Relaxed surfaces of ZrGe2 (Cmcm)

Miller indices refer to the conventional cell with roughly a = 3.8 Å, b = 15.0 Å, c = 3.8 Å. A slab's termination, or an adsorbate's site, needn't be the most stable one. Unless it was free, the lattice is the bulk crystal's, which may come from another functional.

A (010) slab (4 Ge and 2 Zr atoms), relaxed in RPBE:
6
Lattice="3.8316 0 0 0 3.8741 0 0 0 20.8106" pbc="T T F"
Ge 0.958 0 7.624
Zr 2.874 1.937 8.194
Ge 2.874 0 10.401
Ge 0.958 1.937 10.41
Zr 0.958 0 12.617
Ge 2.874 1.937 13.186

A (010) slab with H added as an adsorbate (8 Ge, 1 H and 4 Zr atoms), relaxed in RPBE with the first 8 atoms held:
13
Lattice="3.8316 3.8741 0 -3.8316 3.8741 0 0 0 20.8106" pbc="T T F"
Ge -2.874 3.874 6.374
Ge 0.958 3.874 6.374
Zr -0.958 1.937 6.944
Zr -0.958 5.811 6.944
Ge 0.958 1.937 9.16
Ge -0.958 3.874 9.151
Ge 2.874 3.874 9.151
Ge 0.958 5.811 9.16
Zr -2.874 3.874 11.363
Zr 0.958 3.874 11.363
Ge -0.958 1.937 11.83
Ge -0.958 5.811 12.371
H -0.958 5.811 13.958

A (010) slab with H added as an adsorbate (8 Ge, 1 H and 4 Zr atoms), relaxed in RPBE with the first 8 atoms held:
13
Lattice="3.8316 3.8741 0 -3.8316 3.8741 0 0 0 20.8106" pbc="T T F"
Ge -2.874 3.874 6.374
Ge 0.958 3.874 6.374
Zr -0.958 1.937 6.944
Zr -0.958 5.811 6.944
Ge 0.958 1.937 9.16
Ge -0.958 3.874 9.151
Ge 2.874 3.874 9.151
Ge 0.958 5.811 9.16
Zr 1.005 3.828 11.324
Zr -2.8 3.798 11.442
Ge -0.912 5.763 11.866
Ge -0.946 1.928 12.114
H -1.921 2.901 13.182

A (010) slab (8 Ge and 4 Zr atoms), relaxed in RPBE with the first 8 atoms held:
12
Lattice="3.8316 3.8741 0 -3.8316 3.8741 0 0 0 20.8106" pbc="T T F"
Ge -2.874 3.874 6.374
Ge 0.958 3.874 6.374
Zr -0.958 1.937 6.944
Zr -0.958 5.811 6.944
Ge 0.958 1.937 9.16
Ge -0.958 3.874 9.151
Ge 2.874 3.874 9.151
Ge 0.958 5.811 9.16
Zr -2.874 3.874 11.37
Zr 0.958 3.874 11.37
Ge -0.958 1.937 11.92
Ge -0.958 5.811 11.916
